Relaxed surfaces of Ta68S8Cs (P4/mmm)

Miller indices refer to the conventional cell with roughly a = 6.6 Å, c = 33.8 Å. A slab's termination, or an adsorbate's site, needn't be the most stable one. Unless it was free, the lattice is the bulk crystal's, which may come from another functional.

A (100) slab (2 Cs, 16 S and 136 Ta atoms), relaxed in r2SCAN with the first 77 atoms held:
154
Lattice="6.6098 0 0 0 34.268 0 0 0 27.9497" pbc="T T F"
Ta 0 0 11.495
Ta 3.305 0 11.495
Ta 0 3.316 11.495
Ta 3.305 3.316 11.495
Ta 0 6.615 11.495
Ta 3.305 6.614 11.495
Ta 0 9.947 11.495
Ta 3.305 9.948 11.495
Ta 0 13.182 11.495
Ta 3.305 13.216 11.495
Cs 0 17.134 11.495
Ta 0 21.086 11.495
Ta 3.305 21.052 11.495
Ta 0 24.321 11.495
Ta 3.305 24.32 11.495
Ta 0 27.653 11.495
Ta 3.305 27.654 11.495
Ta 0 30.952 11.495
Ta 3.305 30.952 11.495
Ta 1.652 1.66 13.147
Ta 4.958 1.66 13.147
Ta 1.653 4.977 13.148
Ta 4.957 4.977 13.148
Ta 1.652 8.267 13.147
Ta 4.958 8.267 13.147
Ta 1.655 11.546 13.15
Ta 4.955 11.546 13.15
S 1.65 14.275 13.145
S 4.96 14.275 13.145
S 1.65 19.993 13.145
S 4.96 19.993 13.145
Ta 1.655 22.722 13.15
Ta 4.955 22.722 13.15
Ta 1.652 26.001 13.147
Ta 4.958 26.001 13.147
Ta 1.653 29.291 13.148
Ta 4.957 29.291 13.148
Ta 1.652 32.608 13.147
Ta 4.958 32.608 13.147
Ta 0 0 14.8
Ta 3.305 0 14.8
Ta 0 3.316 14.8
Ta 3.305 3.317 14.8
Ta 0 6.614 14.8
Ta 3.305 6.614 14.8
Ta 0 9.948 14.8
Ta 3.305 9.951 14.8
Ta 0 13.216 14.8
Ta 3.305 13.226 14.8
Ta 3.305 21.042 14.8
Ta 0 21.052 14.8
Ta 0 24.32 14.8
Ta 3.305 24.317 14.8
Ta 0 27.654 14.8
Ta 3.305 27.654 14.8
Ta 0 30.952 14.8
Ta 3.305 30.951 14.8
Ta 1.655 11.546 16.45
Ta 4.955 11.546 16.45
Ta 1.655 22.722 16.45
Ta 4.955 22.722 16.45
Ta 1.652 1.66 16.452
Ta 4.958 1.66 16.452
Ta 1.653 4.977 16.452
Ta 4.957 4.977 16.452
Ta 1.652 8.267 16.453
Ta 4.958 8.267 16.453
S 1.65 14.275 16.454
S 4.96 14.275 16.454
S 1.65 19.993 16.454
S 4.96 19.993 16.454
Ta 1.652 26.001 16.453
Ta 4.958 26.001 16.453
Ta 1.653 29.291 16.452
Ta 4.957 29.291 16.452
Ta 1.652 32.608 16.452
Ta 4.958 32.608 16.452
Ta 0 9.903 8.244
Ta 3.305 9.911 8.246
Ta 0 24.365 8.244
Ta 3.305 24.357 8.246
Ta 0 12.726 8.279
Ta 3.305 12.734 8.28
Ta 0 21.542 8.279
Ta 3.305 21.534 8.28
Ta 0 0 8.404
Ta 3.305 0 8.404
Ta 0 3.292 8.402
Ta 3.305 3.292 8.401
Ta 0 6.623 8.406
Ta 3.305 6.623 8.406
Ta 0 27.645 8.406
Ta 3.305 27.645 8.406
Ta 0 30.976 8.402
Ta 3.305 30.976 8.401
S 1.649 14.113 9.698
S 4.961 14.113 9.698
S 1.649 20.155 9.698
S 4.961 20.155 9.698
Ta 1.653 1.655 9.837
Ta 4.957 1.655 9.837
Ta 1.653 4.97 9.821
Ta 4.957 4.97 9.821
Ta 1.653 8.27 9.823
Ta 4.957 8.27 9.823
Ta 1.653 25.998 9.823
Ta 4.957 25.998 9.823
Ta 1.653 29.298 9.821
Ta 4.957 29.298 9.821
Ta 1.653 32.613 9.837
Ta 4.957 32.613 9.837
Ta 1.654 11.442 9.88
Ta 4.956 11.442 9.88
Ta 1.654 22.826 9.88
Ta 4.956 22.826 9.88
Ta 0 0 18.114
Ta 3.305 0 18.114
Ta 0 3.308 18.116
Ta 3.305 3.308 18.116
Ta 0 6.601 18.105
Ta 3.305 6.602 18.107
Ta 0 9.883 18.077
Ta 3.305 9.881 18.074
Ta 0 24.385 18.077
Ta 3.305 24.387 18.074
Ta 0 27.667 18.105
Ta 3.305 27.666 18.107
Ta 0 30.96 18.116
Ta 3.305 30.96 18.116
Ta 0 13.225 18.175
Ta 3.305 13.246 18.184
Ta 0 21.043 18.175
Ta 3.305 21.022 18.184
Ta 1.652 1.65 19.544
Ta 4.957 1.65 19.544
Ta 1.66 11.455 19.489
Ta 4.95 11.455 19.489
Ta 1.66 22.813 19.489
Ta 4.95 22.813 19.489
Ta 1.652 32.618 19.544
Ta 4.957 32.618 19.544
Ta 1.652 4.952 19.558
Ta 4.958 4.952 19.558
Ta 1.651 8.182 19.568
Ta 4.959 8.182 19.568
Ta 1.651 26.086 19.568
Ta 4.959 26.086 19.568
Ta 1.652 29.316 19.558
Ta 4.958 29.316 19.558
Cs 0 17.134 19.809
S 1.65 13.954 19.869
S 4.96 13.954 19.869
S 1.65 20.314 19.869
S 4.96 20.314 19.869

A (100) slab (2 Cs, 16 S and 136 Ta atoms), relaxed in r2SCAN with the first 77 atoms held:
154
Lattice="6.6098 0 0 0 34.268 0 0 0 27.9494" pbc="T T F"
Ta 1.652 1.66 11.497
Ta 4.958 1.66 11.497
Ta 1.653 4.977 11.497
Ta 4.957 4.977 11.497
Ta 1.652 8.267 11.498
Ta 4.958 8.267 11.498
Ta 1.655 11.546 11.495
Ta 4.955 11.546 11.495
S 1.65 14.275 11.499
S 4.96 14.275 11.499
S 1.65 19.993 11.499
S 4.96 19.993 11.499
Ta 1.655 22.722 11.495
Ta 4.955 22.722 11.495
Ta 1.652 26.001 11.498
Ta 4.958 26.001 11.498
Ta 1.653 29.291 11.497
Ta 4.957 29.291 11.497
Ta 1.652 32.608 11.497
Ta 4.958 32.608 11.497
Ta 0 0 13.15
Ta 3.305 0 13.15
Ta 0 3.316 13.15
Ta 3.305 3.316 13.15
Ta 0 6.615 13.15
Ta 3.305 6.614 13.15
Ta 0 9.947 13.15
Ta 3.305 9.948 13.15
Ta 0 13.182 13.15
Ta 3.305 13.216 13.15
Cs 0 17.134 13.15
Ta 0 21.086 13.15
Ta 3.305 21.052 13.15
Ta 0 24.321 13.15
Ta 3.305 24.32 13.15
Ta 0 27.653 13.15
Ta 3.305 27.654 13.15
Ta 0 30.952 13.15
Ta 3.305 30.952 13.15
Ta 1.652 1.66 14.802
Ta 4.958 1.66 14.802
Ta 1.653 4.977 14.802
Ta 4.957 4.977 14.802
Ta 1.652 8.267 14.802
Ta 4.958 8.267 14.802
Ta 1.655 11.546 14.805
Ta 4.955 11.546 14.805
S 1.65 14.275 14.8
S 4.96 14.275 14.8
S 1.65 19.993 14.8
S 4.96 19.993 14.8
Ta 1.655 22.722 14.805
Ta 4.955 22.722 14.805
Ta 1.652 26.001 14.802
Ta 4.958 26.001 14.802
Ta 1.653 29.291 14.802
Ta 4.957 29.291 14.802
Ta 1.652 32.608 14.802
Ta 4.958 32.608 14.802
Ta 0 0 16.454
Ta 3.305 0 16.454
Ta 0 3.316 16.454
Ta 3.305 3.317 16.454
Ta 0 6.614 16.454
Ta 3.305 6.614 16.454
Ta 0 9.948 16.454
Ta 3.305 9.951 16.454
Ta 0 13.216 16.454
Ta 3.305 13.226 16.454
Ta 3.305 21.042 16.454
Ta 0 21.052 16.454
Ta 0 24.32 16.454
Ta 3.305 24.317 16.454
Ta 0 27.654 16.454
Ta 3.305 27.654 16.454
Ta 0 30.952 16.454
Ta 3.305 30.951 16.454
S 1.691 13.746 8.094
S 4.919 13.746 8.094
S 1.691 20.522 8.094
S 4.919 20.522 8.094
Ta 1.387 11.325 8.233
Ta 5.222 11.325 8.233
Ta 1.387 22.943 8.233
Ta 5.222 22.943 8.233
Ta 1.652 1.649 8.405
Ta 4.958 1.649 8.405
Ta 1.66 4.959 8.409
Ta 4.95 4.959 8.409
Ta 1.647 8.245 8.376
Ta 4.962 8.245 8.376
Ta 1.647 26.023 8.376
Ta 4.962 26.023 8.376
Ta 1.66 29.309 8.409
Ta 4.95 29.309 8.409
Ta 1.652 32.619 8.405
Ta 4.958 32.619 8.405
Ta 0 0 9.836
Ta 3.305 0 9.836
Ta 0 3.31 9.836
Ta 3.305 3.307 9.835
Ta 0 6.609 9.835
Ta 3.305 6.626 9.838
Ta 3.305 9.965 9.807
Ta 0 13.184 9.817
Ta 0 21.083 9.817
Ta 3.305 24.303 9.807
Ta 3.305 27.642 9.838
Ta 0 27.659 9.835
Ta 0 30.958 9.836
Ta 3.305 30.961 9.835
Ta 0 9.84 9.944
Ta 3.305 13.167 9.857
Ta 3.305 21.101 9.857
Ta 0 24.428 9.944
Ta 1.653 1.655 18.113
Ta 4.957 1.655 18.113
Ta 1.652 4.971 18.127
Ta 4.958 4.971 18.127
Ta 1.653 8.274 18.126
Ta 4.956 8.274 18.126
Ta 1.654 11.449 18.066
Ta 4.956 11.449 18.066
Ta 1.654 22.819 18.066
Ta 4.956 22.819 18.066
Ta 1.653 25.994 18.126
Ta 4.956 25.994 18.126
Ta 1.652 29.297 18.127
Ta 4.958 29.297 18.127
Ta 1.653 32.613 18.113
Ta 4.957 32.613 18.113
S 1.654 14.114 18.267
S 4.956 14.114 18.267
S 1.654 20.154 18.267
S 4.956 20.154 18.267
Cs 0 17.134 18.986
Ta 0 0 19.546
Ta 3.305 0 19.546
Ta 0 3.293 19.547
Ta 3.305 3.295 19.548
Ta 0 6.625 19.541
Ta 3.305 6.624 19.541
Ta 0 27.643 19.541
Ta 3.305 27.644 19.541
Ta 0 30.975 19.547
Ta 3.305 30.973 19.548
Ta 0 9.917 19.704
Ta 3.305 9.924 19.707
Ta 0 12.717 19.688
Ta 3.305 12.727 19.688
Ta 3.305 21.541 19.688
Ta 0 21.551 19.688
Ta 3.305 24.344 19.707
Ta 0 24.351 19.704

A (101) slab (3 Cs, 24 S and 204 Ta atoms), relaxed in r2SCAN with the first 55 atoms held:
231
Lattice="6.6098 0 0 0 34.8996 0 0 0 35.8506" pbc="T T F"
Ta 1.655 9.147 15.922
Ta 4.955 9.147 15.922
Ta 0 0.752 15.988
Ta 3.305 0.752 15.988
Ta 1.653 27.196 16.04
Ta 4.957 27.196 16.04
Ta 0 18.793 16.102
Ta 3.305 18.783 16.1
S 1.65 11.825 16.443
S 4.96 11.825 16.443
Ta 0 3.992 16.613
Ta 3.305 3.99 16.613
Ta 0 22.002 16.721
Ta 3.305 21.999 16.721
Ta 1.652 30.453 16.668
Ta 4.958 30.453 16.668
Ta 0 7.264 17.244
Ta 3.305 7.265 17.244
Ta 1.652 33.713 17.297
Ta 4.958 33.713 17.297
Ta 0 25.276 17.353
Ta 3.305 25.276 17.353
S 1.65 17.44 17.527
S 4.96 17.44 17.527
Ta 1.653 2.07 17.926
Ta 4.957 2.07 17.926
Ta 0 10.44 17.857
Ta 3.305 10.473 17.863
Ta 1.655 20.121 18.039
Ta 4.955 20.121 18.039
Ta 0 28.514 17.977
Ta 3.305 28.513 17.977
Ta 1.652 5.301 18.548
Ta 4.958 5.301 18.548
Cs 0 14.32 18.605
Ta 0 31.77 18.605
Ta 3.305 31.77 18.605
Ta 1.652 23.34 18.663
Ta 4.958 23.34 18.663
Ta 0 0.126 19.233
Ta 3.305 0.127 19.234
Ta 1.655 8.52 19.172
Ta 4.955 8.52 19.172
Ta 3.305 18.167 19.347
Ta 1.653 26.57 19.285
Ta 4.957 26.57 19.285
Ta 0 18.201 19.354
S 1.65 11.2 19.684
S 4.96 11.2 19.684
Ta 0 3.364 19.858
Ta 3.305 3.364 19.858
Ta 1.652 29.827 19.914
Ta 4.958 29.827 19.914
Ta 0 21.377 19.967
Ta 3.305 21.376 19.966
Ta 4.961 3.907 8.419
Ta 0.009 30.529 8.442
Ta 3.3 30.529 8.443
Ta 1.654 22.246 8.495
Ta 4.957 22.247 8.495
Ta 4.913 6.989 9.011
Ta 1.67 7.151 8.974
Ta 1.653 25.351 9.125
Ta 4.958 25.35 9.124
Ta 0 33.647 9.052
Ta 3.311 33.646 9.052
Ta 1.897 10.045 9.35
Ta 4.644 10.023 9.373
Ta 3.36 2.004 9.525
Ta 6.558 2.002 9.525
Ta 1.653 28.566 9.498
Ta 4.96 28.567 9.494
Ta 0 20.372 9.611
Ta 3.305 20.369 9.609
S 5 12.45 9.704
S 1.626 12.466 9.714
Ta 0.019 5.135 10.104
Ta 3.278 5.115 10.12
Ta 1.654 31.723 10.205
Ta 4.959 31.718 10.202
Ta 0.001 23.417 10.303
Ta 3.305 23.417 10.303
Ta 1.656 0.092 10.744
Ta 6.588 8.419 10.701
Ta 4.959 0.063 10.783
Ta 3.296 8.279 10.844
Ta 0 26.633 10.845
Ta 3.306 26.633 10.845
S 1.65 18.869 10.913
S 4.96 18.868 10.913
Ta 0.008 11.507 11.321
Ta 3.316 11.567 11.309
Cs 6.599 15.499 11.305
Ta 1.649 3.233 11.43
Ta 4.961 3.277 11.419
Ta 1.654 21.489 11.541
Ta 4.956 21.489 11.541
Ta 0 29.806 11.454
Ta 3.308 29.805 11.454
Ta 1.61 6.465 12.033
Ta 4.994 6.473 12.089
Ta 0.004 33.052 12.097
Ta 3.304 33.05 12.097
Ta 1.653 24.698 12.195
Ta 4.958 24.698 12.195
Ta 0.005 1.347 12.722
Ta 3.303 1.346 12.723
Ta 1.654 9.683 12.658
Ta 4.956 9.685 12.651
Ta 3.305 19.45 12.844
Ta 0 19.467 12.849
Ta 1.653 27.886 12.796
Ta 4.958 27.884 12.796
S 1.636 12.367 13.118
S 4.976 12.362 13.116
Ta 3.306 4.575 13.397
Ta 6.609 4.561 13.403
Ta 0 22.689 13.52
Ta 3.305 22.689 13.52
Ta 1.653 31.092 13.456
Ta 4.958 31.095 13.456
Ta 3.303 7.847 14.031
Ta 6.607 7.837 14.029
Ta 0 25.933 14.14
Ta 3.306 25.933 14.141
Ta 1.654 34.327 14.078
Ta 4.958 34.332 14.08
S 1.649 18.096 14.238
S 4.961 18.096 14.237
Ta 0.001 11.082 14.614
Ta 3.302 11.083 14.607
Ta 1.657 2.663 14.702
Ta 4.954 2.664 14.678
Ta 0.001 29.148 14.731
Ta 3.305 29.148 14.731
Ta 1.654 20.758 14.778
Ta 4.956 20.758 14.778
Ta 1.65 5.904 15.313
Ta 4.959 5.9 15.317
Ta 1.652 23.978 15.441
Ta 4.958 23.978 15.442
Ta 0.004 32.396 15.372
Ta 3.303 32.398 15.371
Ta 3.307 6.632 20.464
Ta 6.608 6.63 20.464
Ta 1.653 33.087 20.542
Ta 4.957 33.087 20.539
Ta 0.002 24.685 20.605
Ta 3.303 24.686 20.605
S 1.651 16.84 20.81
S 4.959 16.841 20.81
Ta 4.958 1.424 21.146
Ta 3.307 9.842 21.146
Ta 6.608 9.841 21.143
Ta 1.652 1.42 21.161
Ta 3.306 27.914 21.218
Ta 6.609 27.913 21.219
Ta 1.655 19.515 21.283
Ta 4.955 19.515 21.282
Ta 1.652 4.634 21.732
Ta 4.957 4.636 21.733
Ta 0 31.148 21.824
Ta 3.305 31.149 21.825
Ta 1.653 22.768 21.864
Ta 4.957 22.769 21.864
Ta 1.653 7.86 22.411
Ta 4.956 7.862 22.413
Ta 1.653 25.994 22.541
Ta 4.957 25.989 22.542
Ta 3.306 34.371 22.461
Ta 6.609 34.371 22.46
Ta 0 17.576 22.65
Ta 3.305 17.562 22.65
S 1.652 10.503 23.024
S 4.959 10.507 23.023
Ta 0.001 2.69 23.108
Ta 3.304 2.69 23.108
Ta 0.001 20.838 23.191
Ta 3.304 20.836 23.19
Ta 1.652 29.214 23.212
Ta 4.957 29.217 23.2
Ta 3.307 5.887 23.642
Ta 6.607 5.887 23.642
Ta 1.652 32.436 23.782
Ta 4.957 32.442 23.842
Ta 0.001 24.078 23.87
Ta 3.304 24.077 23.87
S 1.648 16.346 24.188
S 4.962 16.345 24.185
Ta 1.652 0.762 24.427
Ta 4.957 0.811 24.415
Ta 0 9.134 24.406
Ta 3.305 9.139 24.409
Ta 1.655 19.003 24.501
Ta 4.955 19 24.497
Ta -0.001 27.271 24.511
Ta 3.306 27.271 24.511
Ta 1.652 3.96 25.022
Ta 4.957 3.923 25.064
Ta 1.654 22.168 25.127
Ta 4.956 22.169 25.124
Ta 0.003 30.523 25.118
Ta 3.301 30.523 25.117
Ta 1.653 7.031 25.547
Ta 4.957 7.026 25.545
Ta 3.326 33.799 25.745
Ta 6.588 33.799 25.745
Ta 1.654 25.327 25.833
Ta 4.956 25.325 25.829
Ta 3.304 17.239 26.001
Ta 0 17.287 26.021
Ta 1.653 28.58 26.226
Ta 4.957 28.594 26.221
Ta 0.066 2.021 26.309
Ta 3.238 2.021 26.309
S 4.961 9.594 26.347
Ta 3.315 20.156 26.299
Ta 6.601 20.178 26.292
S 1.649 9.59 26.362
Cs 6.607 13.415 26.686
Ta 4.957 31.757 26.842
Ta 1.653 31.93 26.802
Ta 3.311 5.19 26.91
Ta 6.602 5.187 26.91
Ta 0 23.387 26.859
Ta 3.305 23.382 26.862
Ta 1.652 0.103 27.448
Ta 3.31 7.907 27.413
Ta 6.604 7.903 27.413
S 1.648 16.467 27.595
S 4.96 16.47 27.596

A (101) slab (3 Cs, 24 S and 204 Ta atoms), relaxed in r2SCAN with the first 55 atoms held:
231
Lattice="6.6098 0 0 0 34.8996 0 0 0 35.8506" pbc="T T F"
Ta 0 0.752 15.936
Ta 3.305 0.752 15.936
Ta 1.655 9.147 15.87
Ta 4.955 9.147 15.87
Ta 3.305 18.783 16.048
Ta 1.653 27.196 15.988
Ta 4.957 27.196 15.988
Ta 0 18.793 16.05
S 1.65 11.825 16.391
S 4.96 11.825 16.391
Ta 0 3.992 16.561
Ta 3.305 3.99 16.561
Ta 1.652 30.453 16.616
Ta 4.958 30.453 16.616
Ta 0 22.002 16.669
Ta 3.305 21.999 16.669
Ta 0 7.264 17.192
Ta 3.305 7.265 17.192
Ta 1.652 33.713 17.245
Ta 4.958 33.713 17.245
Ta 0 25.276 17.301
Ta 3.305 25.276 17.301
S 1.65 17.44 17.475
S 4.96 17.44 17.475
Ta 0 10.44 17.805
Ta 3.305 10.473 17.811
Ta 1.653 2.07 17.874
Ta 4.957 2.07 17.874
Ta 0 28.514 17.925
Ta 3.305 28.513 17.925
Ta 1.655 20.121 17.987
Ta 4.955 20.121 17.987
Ta 1.652 5.301 18.496
Ta 4.958 5.301 18.496
Cs 0 14.32 18.553
Ta 1.652 23.34 18.611
Ta 4.958 23.34 18.611
Ta 0 31.77 18.553
Ta 3.305 31.77 18.553
Ta 1.655 8.52 19.12
Ta 4.955 8.52 19.12
Ta 0 0.126 19.181
Ta 3.305 0.127 19.182
Ta 1.653 26.57 19.233
Ta 4.957 26.57 19.233
Ta 0 18.201 19.302
Ta 3.305 18.167 19.295
S 1.65 11.2 19.632
S 4.96 11.2 19.632
Ta 0 3.364 19.806
Ta 3.305 3.364 19.806
Ta 0 21.377 19.914
Ta 3.305 21.376 19.914
Ta 1.652 29.827 19.862
Ta 4.958 29.827 19.862
Ta 1.658 22.242 8.439
Ta 4.951 22.242 8.439
Ta 0 30.472 8.407
Ta 1.694 7.15 8.928
Ta 4.916 7.15 8.928
Ta 0 33.559 9.044
Ta 3.305 33.733 9.005
Ta 1.649 25.328 9.078
Ta 4.961 25.328 9.078
Ta 1.929 10.006 9.274
Ta 4.681 10.006 9.274
Ta 1.602 28.572 9.537
Ta 5.008 28.572 9.537
Ta 0 1.985 9.612
Ta 3.305 1.973 9.625
S 1.619 12.418 9.648
S 4.991 12.418 9.648
Ta 0 20.371 9.561
Ta 3.305 20.366 9.56
Ta 0 5.248 10.025
Ta 3.305 5.193 10.052
Ta 1.673 31.688 10.1
Ta 4.937 31.688 10.1
Ta 0 23.413 10.251
Ta 3.305 23.416 10.254
Ta 1.647 0.051 10.736
Ta 4.963 0.051 10.736
Ta 0 8.406 10.673
Ta 3.305 8.272 10.823
Ta 0 26.627 10.809
Ta 3.305 26.656 10.774
S 1.65 18.866 10.863
S 4.96 18.866 10.863
Ta 1.646 3.297 11.339
Ta 4.963 3.297 11.339
Ta 0 11.49 11.27
Ta 3.305 11.544 11.26
Cs 0 15.478 11.303
Ta 0 29.832 11.417
Ta 3.305 29.787 11.435
Ta 1.653 21.487 11.491
Ta 4.957 21.487 11.491
Ta 1.621 6.46 12.013
Ta 4.989 6.46 12.013
Ta 3.305 33.032 12.006
Ta 1.654 24.708 12.143
Ta 4.956 24.708 12.143
Ta 0 33.041 12.066
Ta 0 1.358 12.642
Ta 1.652 9.684 12.613
Ta 4.958 9.684 12.613
Ta 3.305 1.352 12.652
Ta 1.65 27.89 12.738
Ta 4.959 27.89 12.738
Ta 3.305 19.448 12.793
Ta 0 19.465 12.796
S 1.639 12.364 13.057
S 4.971 12.364 13.057
Ta 0 4.564 13.324
Ta 3.305 4.573 13.315
Ta 1.654 31.101 13.392
Ta 4.956 31.101 13.392
Ta 0 22.69 13.467
Ta 3.305 22.687 13.464
Ta 0 7.834 13.981
Ta 3.305 7.844 13.983
Ta 1.652 34.33 14.023
Ta 4.958 34.33 14.023
Ta 0 25.938 14.094
Ta 3.305 25.935 14.093
S 1.649 18.095 14.187
S 4.961 18.095 14.187
Ta 1.657 2.664 14.643
Ta 4.953 2.664 14.643
Ta 0 11.083 14.556
Ta 3.305 11.088 14.555
Ta 1.655 20.758 14.726
Ta 4.955 20.758 14.726
Ta 0 29.155 14.682
Ta 3.305 29.153 14.703
Ta 1.648 5.893 15.258
Ta 4.962 5.893 15.258
Ta 0 32.393 15.311
Ta 3.305 32.394 15.312
Ta 1.654 23.979 15.385
Ta 4.956 23.979 15.385
Ta 0 6.629 20.411
Ta 3.305 6.631 20.411
Ta 0 24.672 20.543
Ta 3.305 24.675 20.546
Ta 1.651 33.083 20.48
Ta 4.959 33.083 20.48
S 1.649 16.842 20.756
S 4.961 16.842 20.756
Ta 1.651 1.424 21.116
Ta 4.958 1.424 21.116
Ta 0 9.839 21.09
Ta 3.305 9.84 21.092
Ta 1.655 19.519 21.233
Ta 4.955 19.519 21.233
Ta 0 27.917 21.159
Ta 3.305 27.916 21.18
Ta 1.653 4.638 21.683
Ta 4.956 4.638 21.683
Ta 1.654 22.77 21.818
Ta 4.955 22.77 21.818
Ta 0 31.149 21.771
Ta 3.305 31.145 21.771
Ta 1.653 7.859 22.362
Ta 4.957 7.859 22.362
Ta 0 34.379 22.398
Ta 3.305 34.376 22.399
Ta 1.654 25.986 22.46
Ta 4.955 25.986 22.46
Ta 0 17.582 22.586
Ta 3.305 17.571 22.592
Ta 0 2.692 23.043
Ta 3.305 2.694 23.042
S 1.651 10.502 22.977
S 4.959 10.502 22.977
Ta 1.652 29.222 23.13
Ta 4.958 29.222 23.13
Ta 0 20.838 23.155
Ta 3.305 20.833 23.159
Ta 0 5.89 23.584
Ta 3.305 5.89 23.584
Ta 0 24.077 23.842
Ta 3.305 24.067 23.782
Ta 1.649 32.426 23.754
Ta 4.961 32.426 23.754
S 1.648 16.335 24.121
S 4.962 16.335 24.121
Ta 1.653 0.787 24.388
Ta 4.956 0.787 24.388
Ta 0 9.126 24.354
Ta 3.305 9.131 24.357
Ta 0 27.337 24.422
Ta 3.305 27.291 24.438
Ta 1.657 18.996 24.451
Ta 4.953 18.996 24.451
Ta 1.653 3.947 24.994
Ta 4.957 3.947 24.994
Ta 1.661 22.163 25.116
Ta 4.948 22.163 25.116
Ta 0 30.48 25.106
Ta 3.305 30.51 25.068
Ta 1.652 7.012 25.492
Ta 4.957 7.012 25.492
Ta 0 33.76 25.645
Ta 3.305 33.765 25.646
Ta 1.63 25.43 25.742
Ta 4.98 25.43 25.742
Ta 3.305 17.222 25.927
Ta 0 17.264 25.941
Ta 0 20.218 26.22
Ta 3.305 20.176 26.237
S 1.649 9.575 26.307
S 4.961 9.575 26.307
Ta 1.708 28.565 26.322
Ta 4.902 28.565 26.322
Ta 0 2.034 26.355
Ta 3.305 2.037 26.36
Cs 0 13.382 26.641
Ta 0 23.409 26.833
Ta 3.305 23.592 26.797
Ta 1.658 31.832 26.796
Ta 4.952 31.832 26.796
Ta 0 5.151 26.87
Ta 3.305 5.155 26.87
Ta 1.649 0.068 27.395
Ta 4.961 0.068 27.395
Ta 0 7.883 27.355
Ta 3.305 7.888 27.354
Ta 3.305 26.652 27.439
S 1.647 16.443 27.516
S 4.963 16.443 27.516
